Relaxed surfaces of MgIn2S4 (P4122)

Miller indices refer to the conventional cell with roughly a = 7.5 Å, c = 10.7 Å. A slab's termination, or an adsorbate's site, needn't be the most stable one. Unless it was free, the lattice is the bulk crystal's, which may come from another functional.

A (211) slab (32 In, 16 Mg and 64 S atoms), relaxed in r2SCAN with the first 42 atoms held:
112
Lattice="13.1811 0 0 -4.3924 14.5729 0 0 0 27.201" pbc="T T F"
S 3.345 5.998 11.343
S 1.2 13.262 11.278
In 2.191 1.655 11.591
In 0.006 8.944 11.568
Mg 6.59 0.962 11.933
In 5.446 4.582 12.019
In -1.053 4.692 11.952
Mg -3.33 11.881 12.012
Mg 3.331 11.966 11.959
In 4.394 8.322 12.053
In 10.989 0.343 12.395
In 8.782 7.607 12.387
S 7.618 3.251 12.643
S 5.419 10.618 12.673
S 4.252 14.216 12.785
S 1.048 3.446 12.905
S 0.032 6.849 12.89
S 6.436 6.888 12.859
S -1.199 10.685 12.856
S -2.23 14.083 12.873
In 0 12.876 13.541
Mg 2.197 5.663 13.66
S 5.562 0.554 14.295
S 2.231 11.733 14.312
S 4.361 4.438 14.367
S 11.138 4.392 14.388
S 3.369 7.83 14.38
S 8.93 11.594 14.39
S 9.987 7.963 14.523
S 12.132 0.699 14.588
In 8.792 3.645 14.813
In 6.586 10.929 14.837
Mg -1.063 6.667 15.204
Mg -2.197 10.236 15.178
In 3.341 13.966 15.197
In 0 3.022 15.298
Mg 5.456 6.582 15.257
In -3.34 13.856 15.264
In 4.388 2.308 15.632
In 2.202 9.616 15.64
S 1.025 5.319 15.918
S -1.169 12.525 15.888
S 2.314 7.44 7.447
S 1.074 11.461 7.421
S 4.527 0.471 7.676
S 3.51 3.918 7.712
S 11.266 0.441 7.794
S 9.145 7.701 7.824
Mg 2.604 1.772 7.911
S 10.077 4.062 8.023
S 7.899 11.265 8.015
In 1.467 9.389 8.518
Mg 5.363 2.573 8.763
Mg 10.986 6.234 8.839
Mg 11.909 2.677 8.881
In 9.839 9.928 8.927
In 8.581 13.467 8.938
In 4.86 14.311 8.945
In 2.315 5.62 9.041
In 7.113 7.197 9.026
In 0.088 12.979 9.022
S -1.033 8.621 9.319
S 0.882 1.28 9.47
S -0.079 4.901 9.533
S 7.591 1.453 9.558
S 6.573 4.834 9.583
S 5.376 8.706 9.618
S 4.364 12.108 9.589
S -2.316 12.274 9.575
In 8.808 3.652 10.114
Mg 6.496 10.908 10.189
S 2.281 9.666 11.001
S 4.528 2.312 11.141
S 9.944 5.869 11.11
S 10.951 2.458 11.173
S 8.705 9.74 11.187
S 7.691 13.051 11.251
S 6.607 8.789 16.042
S 8.854 1.549 16.116
S 7.648 5.419 16.063
S 5.462 12.714 16.106
S 2.064 1.592 16.2
S -0.068 8.942 16.248
Mg 10.931 0.319 17.046
In 8.904 7.616 16.983
S 11.077 6.421 17.633
S 10.024 9.859 17.62
S 12.105 2.498 17.684
S 4.509 6.236 17.75
S 2.271 13.684 17.686
S 8.72 13.696 17.676
S 5.74 2.706 17.756
S 3.24 9.935 17.941
In -0.082 12.862 18.125
In 2.09 5.648 18.154
In 8.273 11.334 18.221
In 10.428 4.228 18.278
In 5.539 8.549 18.32
Mg 7.954 1.334 18.416
Mg 6.808 5.085 18.354
In 4.415 12.314 18.397
Mg 1.01 1.3 18.507
In 0.644 9.144 18.687
In 3.877 2.178 19.142
S 7.544 7.299 19.164
S 5.319 14.44 19.256
S 8.487 3.552 19.485
S 6.241 10.79 19.458
S 1.956 3.507 19.572
S -1.361 14.561 19.552
S 1.104 7.095 19.819
S -0.099 11.126 19.798

A (210) slab (32 In, 16 Mg and 64 S atoms), relaxed in r2SCAN:
112
Lattice="10.7619 0 0 0 17.0179 0 0 0 28.0825" pbc="T T F"
S 5.407 11.064 6.856
S 5.301 2.842 6.995
S 7.888 13.925 7.628
S 2.798 5.384 7.815
Mg 3.141 3.08 7.96
S 7.876 5.339 8.129
Mg 5.403 5.156 8.191
In 5.604 13.195 8.189
S 3.072 13.65 8.151
In 4.429 9.746 8.506
In 6.181 1.291 8.591
S 10.696 7.918 8.736
S 0.14 16.326 8.708
S 5.461 7.597 9.043
S 5.165 16.173 8.953
In 2.574 15.886 9.134
In 8.177 7.547 9.151
S 8.084 10.113 9.48
In 9.298 14.504 9.509
S 2.544 1.594 9.711
In 1.362 6.055 9.693
S 8.239 1.808 9.795
Mg 0.041 1.481 9.943
S 2.518 10.259 9.928
In 10.563 10.125 9.993
Mg 8.125 4.3 10.402
S 10.712 4.118 10.528
S 0.046 12.634 10.497
Mg 2.694 12.75 10.507
S 5.429 4.265 10.579
S 5.351 12.741 10.678
Mg 5.404 15.279 11.409
In 5.323 6.724 11.53
S 7.987 6.66 11.534
In 6.848 10.945 11.492
S 2.804 15.159 11.536
S 7.969 15.374 11.512
In 3.955 2.544 11.591
S 2.724 6.854 11.674
In 8.014 0.825 12.231
S 5.4 0.696 12.399
S 10.664 0.977 12.357
In 2.745 9.384 12.4
S 0.071 9.485 12.427
S 5.352 9.188 12.455
S 8.126 3.351 12.949
S 2.566 11.882 12.982
In 10.718 3.535 13.086
Mg 0.019 12.029 13.079
In 9.395 7.646 13.329
S 8.232 11.963 13.259
In 1.362 16.171 13.259
S 2.549 3.499 13.368
Mg 8.056 14.437 13.91
S 5.494 14.559 13.92
S 5.239 6.037 14.032
S 10.62 14.385 14.051
S 0.113 5.862 14.163
Mg 2.675 5.984 14.173
S 7.93 16.922 14.715
In 6.743 4.25 14.824
S 2.851 8.459 14.824
In 4.014 12.776 14.754
Mg 5.4 8.393 15.004
In 5.337 16.887 14.997
S 2.745 0.052 15.134
S 7.947 8.54 15.101
S 10.733 11.234 15.627
S 5.283 2.427 15.726
S 0.019 2.708 15.683
S 5.452 10.937 15.655
In 8.126 11.038 15.682
In 2.633 2.579 15.852
S 8.105 13.568 16.408
In 9.336 0.859 16.491
S 8.185 5.263 16.547
S 2.606 13.761 16.548
S 2.588 5.048 16.571
In 1.467 9.477 16.591
In 10.704 13.697 16.553
Mg 0.023 5.143 16.673
S 10.732 7.681 17.404
S 0.048 16.157 17.503
Mg 8.075 7.671 17.575
S 5.427 7.788 17.586
S 5.331 16.303 17.554
Mg 2.744 16.122 17.681
Mg 5.422 1.923 18.139
In 5.182 10.297 18.089
S 7.899 10.163 18.155
S 2.858 1.596 18.288
S 7.925 1.81 18.372
In 6.743 14.366 18.389
In 3.918 5.917 18.574
S 2.703 10.308 18.602
In 7.955 4.536 18.948
In 2.796 12.875 18.932
S 0.08 12.825 19.04
S 10.546 4.248 19.13
S 5.315 12.503 19.346
S 5.521 4.096 19.374
In 0.8 2.113 19.492
In 9.81 10.675 19.576
S 8.453 6.771 19.932
In 0.223 7.226 19.894
Mg 0.022 15.266 19.892
S 2.495 15.083 19.953
Mg 8.522 0.323 20.122
S 8.179 15.038 20.267
S 2.507 6.497 20.454
S 10.682 0.562 21.088
S 0.026 9.357 21.226

A (211) slab (32 In, 16 Mg and 64 S atoms), relaxed in r2SCAN with the first 46 atoms held:
112
Lattice="13.1811 0 0 -4.3924 14.5729 0 0 0 26.6853" pbc="T T F"
S 11.017 2.459 11.187
S 9.957 5.853 11.169
S 8.756 9.737 11.241
S 4.536 2.32 11.265
S 2.351 9.692 11.262
S 7.763 13.129 11.255
S 1.2 13.262 11.397
S 3.345 5.998 11.462
In 2.191 1.655 11.711
In 0.006 8.944 11.688
Mg 6.59 0.962 12.053
In 5.446 4.582 12.139
In -1.053 4.692 12.071
Mg -3.33 11.881 12.131
Mg 3.331 11.966 12.079
In 4.394 8.322 12.172
In 10.989 0.343 12.515
In 8.782 7.607 12.507
S 7.618 3.251 12.763
S 5.419 10.618 12.792
S 4.252 14.216 12.904
S 1.048 3.446 13.025
S 0.032 6.849 13.01
S 6.436 6.888 12.979
S -1.199 10.685 12.976
S -2.23 14.083 12.992
In 0 12.876 13.66
Mg 2.197 5.663 13.78
S 5.562 0.554 14.415
S 2.231 11.733 14.432
S 4.361 4.438 14.486
S 11.138 4.392 14.507
S 3.369 7.83 14.5
S 8.93 11.594 14.51
S 9.987 7.963 14.642
S 12.132 0.699 14.708
In 8.792 3.645 14.933
In 6.586 10.929 14.956
Mg -1.063 6.667 15.324
Mg -2.197 10.236 15.298
In 3.341 13.966 15.317
In 0 3.022 15.417
Mg 5.456 6.582 15.376
In -3.34 13.856 15.384
In 4.388 2.308 15.752
In 2.202 9.616 15.76
In -0.052 8.925 6.853
S 2.356 7.739 7.714
S 1.243 11.295 7.668
S 11.274 0.418 7.827
S 4.562 0.479 7.768
S 3.526 3.991 7.807
S 9.083 7.687 7.83
Mg 2.646 1.821 8
S 10.058 4.049 8.111
S 7.933 11.268 8.106
In 2.895 9.88 8.841
Mg 5.371 2.6 8.895
Mg 11.94 2.701 8.911
Mg 10.939 6.239 8.918
In 7.084 7.142 9.028
In 9.858 9.892 8.993
In 8.67 13.487 8.959
In 4.861 14.332 8.962
In 0.134 12.99 9.145
In 2.318 5.682 9.165
S -1.133 8.581 9.447
S 0.909 1.303 9.512
S -0.061 4.951 9.56
S -2.252 12.264 9.591
S 7.609 1.423 9.661
S 6.581 4.824 9.688
S 5.407 8.769 9.701
S 4.426 12.048 9.653
In 8.848 3.637 10.267
Mg 6.624 10.936 10.406
S 1.018 5.313 16.032
S -1.178 12.54 15.955
S 2.031 1.604 16.126
S 6.628 8.777 16.112
S 8.852 1.556 16.224
S 7.591 5.38 16.187
S 5.549 12.764 16.176
S -0.081 8.974 16.319
In 8.894 7.607 17.147
Mg 11.015 0.34 17.256
S 11.032 6.363 17.727
S 10.043 9.843 17.703
S 2.422 13.574 17.692
S 12.152 2.515 17.806
S 4.505 6.254 17.81
S 8.885 13.765 17.847
S 3.28 9.968 18.024
S 5.204 2.103 18.132
In 0.028 13.038 18.106
In 8.371 11.421 18.308
In 10.368 4.15 18.353
In 2.026 5.599 18.399
In 5.527 8.539 18.393
Mg 7.831 1.255 18.504
Mg 1.464 1.888 18.528
Mg 6.733 5.195 18.538
In 4.554 12.293 18.484
In 0.57 9.299 18.788
S 3.881 0.766 19.025
S 7.555 7.355 19.31
S 5.313 14.466 19.363
S 8.325 3.511 19.459
S 6.332 10.782 19.516
S 2.16 3.693 19.809
S -0.192 11.347 19.798
S 1.077 7.288 19.902

A (001) slab (16 In, 8 Mg and 32 S atoms), relaxed in r2SCAN with the first 26 atoms held:
56
Lattice="7.6107 0 0 0 15.2213 0 0 0 25.1019" pbc="T T F"
S 1.879 0.095 11.099
S 1.884 3.643 11.132
S 1.879 7.706 11.099
S 1.884 11.253 11.132
Mg 0 1.841 11.206
In 3.805 1.824 11.206
In 3.805 9.434 11.206
Mg 0 9.452 11.206
S 5.732 0.095 11.313
S 5.726 3.643 11.28
S 5.732 7.706 11.313
S 5.726 11.253 11.28
In 1.912 5.699 12.551
In 1.912 13.31 12.551
S 3.968 1.884 13.822
S 7.515 1.879 13.789
S 3.968 9.495 13.822
S 7.515 9.489 13.789
Mg 5.769 0 13.896
In 5.787 3.805 13.896
Mg 5.769 7.611 13.896
In 5.787 11.416 13.896
S 3.968 5.726 13.97
S 7.515 5.732 14.003
S 3.968 13.337 13.97
S 7.515 13.343 14.003
S 7.103 6.304 8.116
S 3.412 5.593 8.18
S 3.515 13.331 8.177
S 7.47 13.594 8.231
In 6.003 8.466 8.416
S 0.532 9.63 8.4
S 0.218 2.073 8.461
S 3.795 9.326 8.526
Mg 1.866 0.174 8.61
S 3.901 1.727 8.641
In 2.177 3.467 8.59
Mg 1.904 7.487 8.672
In 1.565 11.958 8.777
In 5.495 13.361 9.743
In 5.383 5.537 9.769
In 2.042 2.283 15.317
In 1.877 9.605 15.342
In 3.576 6.138 16.438
In 3.915 12.768 16.423
Mg 7.548 13.26 16.445
Mg 0.024 5.795 16.469
S 5.865 11.342 16.493
S 5.884 3.824 16.584
S 5.678 7.301 16.586
S 5.514 14.79 16.714
In 6.792 1.64 16.751
S 1.328 0.492 16.941
S 2.02 4.198 16.9
S 1.707 7.714 16.896
S 1.826 11.657 16.931

A (100) slab (16 In, 8 Mg and 32 S atoms), relaxed in r2SCAN with the first 28 atoms held:
56
Lattice="7.6107 0 0 0 10.7619 0 0 0 27.8305" pbc="T T F"
S 1.879 2.584 11.043
S 5.732 2.797 11.043
Mg 1.841 0 11.138
Mg 5.769 5.381 11.138
S 5.732 7.965 11.234
S 1.879 8.178 11.234
In 5.699 1.345 13.05
In 1.912 4.036 13.05
S 3.968 5.455 13.023
S 7.515 5.488 13.017
Mg 0 8.071 12.979
In 3.805 8.071 12.962
S 0.095 10.655 13.017
S 3.643 10.688 13.023
S 5.726 7.997 14.781
S 1.884 8.145 14.781
In 1.824 0 14.943
In 5.787 5.381 14.943
S 1.884 2.617 15.106
S 5.726 2.764 15.106
In 1.912 6.726 16.837
In 5.699 9.417 16.837
S 0.095 0.107 16.87
S 3.643 0.074 16.864
Mg 0 2.69 16.907
In 3.805 2.69 16.925
S 3.968 5.307 16.864
S 7.515 5.274 16.87
S 5.698 7.867 6.987
S 1.912 8.276 6.987
S 1.903 2.269 7.413
S 5.707 3.112 7.413
In 5.727 5.557 7.764
In 1.884 10.586 7.764
In 1.899 6.963 9.046
In 5.712 9.18 9.046
Mg 0 2.69 9.12
In 3.805 2.69 9.093
S 3.811 0.018 9.4
S 7.564 0.049 9.364
S 0.047 5.332 9.364
S 3.8 5.363 9.4
S 1.894 2.634 18.757
S 5.717 2.747 18.757
S 5.762 7.905 18.773
S 1.849 8.237 18.773
Mg 1.814 0.045 18.879
Mg 5.797 5.336 18.879
In 5.751 0.668 20.047
In 1.859 4.713 20.047
Mg 0 8.071 20.326
In 3.805 8.071 20.259
S 3.962 5.671 20.868
S 7.441 5.676 20.875
S 0.169 10.467 20.875
S 3.649 10.472 20.868

A (001) slab (16 In, 8 Mg and 32 S atoms), relaxed in r2SCAN:
56
Lattice="7.6107 0 0 0 15.2213 0 0 0 25.3157" pbc="T T F"
S 1.805 7.75 7.001
S 1.871 11.12 6.978
S 5.62 7.721 7.336
In 3.852 9.445 7.435
Mg 7.452 9.424 7.438
S 5.677 11.276 7.366
In 1.841 6.362 8.907
In 1.954 12.527 8.881
S 0.082 1.881 9.693
S 4.087 1.922 9.674
Mg 5.626 7.588 9.829
In 5.756 11.434 9.848
S 3.894 5.669 10.043
S 7.474 9.436 9.972
S 3.851 9.521 10.03
S 3.972 13.405 9.987
S 7.542 13.355 9.998
Mg 5.877 0.17 10.06
S 7.375 5.702 10.065
In 5.906 3.569 10.186
In 2.084 1.933 11.24
In 1.827 9.485 11.393
S 5.824 15.091 12.512
S 5.638 7.535 12.575
S 5.73 11.572 12.553
Mg 0.066 13.395 12.62
S 5.726 4.004 12.655
In 3.745 5.795 12.658
Mg 7.544 5.784 12.695
S 1.885 11.614 12.66
In 3.866 13.406 12.658
S 1.972 15.146 12.741
S 1.881 3.961 12.763
S 1.787 7.48 12.804
In 5.784 1.875 13.923
In 5.527 9.544 14.075
In 1.705 11.179 15.129
S 0.137 1.826 15.343
S 3.759 1.911 15.286
S 0.068 5.744 15.317
S 3.639 5.794 15.329
Mg 1.734 7.78 15.256
S 0.235 13.313 15.25
S 3.717 13.28 15.272
In 1.854 3.824 15.468
Mg 1.984 15.199 15.487
S 3.524 9.533 15.641
S 7.529 9.491 15.623
In 5.657 4.916 16.435
In 5.77 13.973 16.409
Mg 0.159 1.814 17.878
In 3.759 1.835 17.88
S 1.933 3.665 17.949
S 1.991 0.111 17.98
S 5.806 0.14 18.314
S 5.74 3.509 18.338
